Relaxed structures: Ag(111) on Al-ended V2AlC(0001) (211 MAX structure)

The metal film is strained to fit the substrate, and the learned potential PET-MAD placed it. DFT then relaxed the substrate's upper half and the film's two nearest planes, with the rest of the film rigid.

The substrate's slab alone (14 Al, 14 C and 28 V atoms), relaxed in r2SCAN+rVV10:
56
Lattice="-7.1999 2.4941 0 -5.7599 -4.9883 0 0 0 31.4346" pbc="T T F"
V -8.642 -3.323 5.5
V -5.762 -3.323 5.5
V -10.082 -0.829 5.5
V -7.202 -0.829 5.5
V -4.322 -0.829 5.5
V -1.442 -0.829 5.5
V -5.762 1.665 5.5
C -5.762 -4.986 6.545
C -10.082 -2.492 6.545
C -7.202 -2.492 6.545
C -4.322 -2.492 6.545
C -8.642 0.002 6.545
C -5.762 0.002 6.545
C -2.882 0.002 6.545
V -7.202 -4.155 7.695
V -11.522 -1.661 7.695
V -8.642 -1.661 7.695
V -5.762 -1.661 7.695
V -2.882 -1.661 7.695
V -7.202 0.833 7.695
V -4.322 0.833 7.695
Al -8.64 -3.325 9.853
Al -5.76 -3.325 9.853
Al -10.08 -0.831 9.853
Al -7.2 -0.831 9.853
Al -4.32 -0.831 9.853
Al -1.44 -0.831 9.853
Al -5.76 1.663 9.853
V -7.2 -4.157 12.003
V -11.52 -1.663 12.003
V -8.64 -1.663 12.003
V -5.76 -1.663 12.003
V -2.88 -1.663 12.003
V -7.2 0.831 12.003
V -4.32 0.831 12.003
C -10.08 -2.494 13.129
C -7.2 -2.494 13.129
C -4.32 -2.494 13.129
C -8.64 0 13.129
C -5.76 0 13.129
C -2.88 0 13.129
C 0 0 13.129
V -8.64 -3.326 14.257
V -5.76 -3.326 14.257
V -10.08 -0.832 14.257
V -7.2 -0.832 14.257
V -4.32 -0.832 14.257
V -1.44 -0.832 14.257
V -5.76 1.663 14.257
Al -7.199 -4.156 16.409
Al -11.519 -1.662 16.409
Al -8.639 -1.662 16.409
Al -5.759 -1.662 16.409
Al -2.879 -1.662 16.409
Al -7.199 0.833 16.409
Al -4.319 0.833 16.409

The strained film alone (28 Ag atoms), relaxed in r2SCAN+rVV10:
28
Lattice="-7.1999 2.4941 0 -5.7599 -4.9883 0 0 0 31.4346" pbc="T T F"
Ag -6.648 -4.006 18.666
Ag -3.973 -2.937 18.665
Ag -8.911 -2.225 18.666
Ag -6.236 -1.156 18.665
Ag -3.562 -0.087 18.665
Ag -8.499 0.626 18.666
Ag -5.825 1.695 18.666
Ag -8.292 -3.761 21.011
Ag -5.618 -2.692 21.011
Ag -10.555 -1.979 21.011
Ag -2.943 -1.623 21.011
Ag -7.88 -0.91 21.011
Ag -5.206 0.159 21.011
Ag -7.469 1.94 21.011
Ag -5.004 -4.211 23.34
Ag -9.941 -3.499 23.34
Ag -7.267 -2.43 23.34
Ag -4.593 -1.361 23.34
Ag -9.53 -0.648 23.34
Ag -1.918 -0.292 23.34
Ag -6.855 0.421 23.34
Ag -6.65 -3.974 25.693
Ag -3.975 -2.905 25.693
Ag -8.912 -2.192 25.693
Ag -6.238 -1.124 25.693
Ag -3.564 -0.055 25.693
Ag -8.501 0.658 25.693
Ag -5.827 1.727 25.693
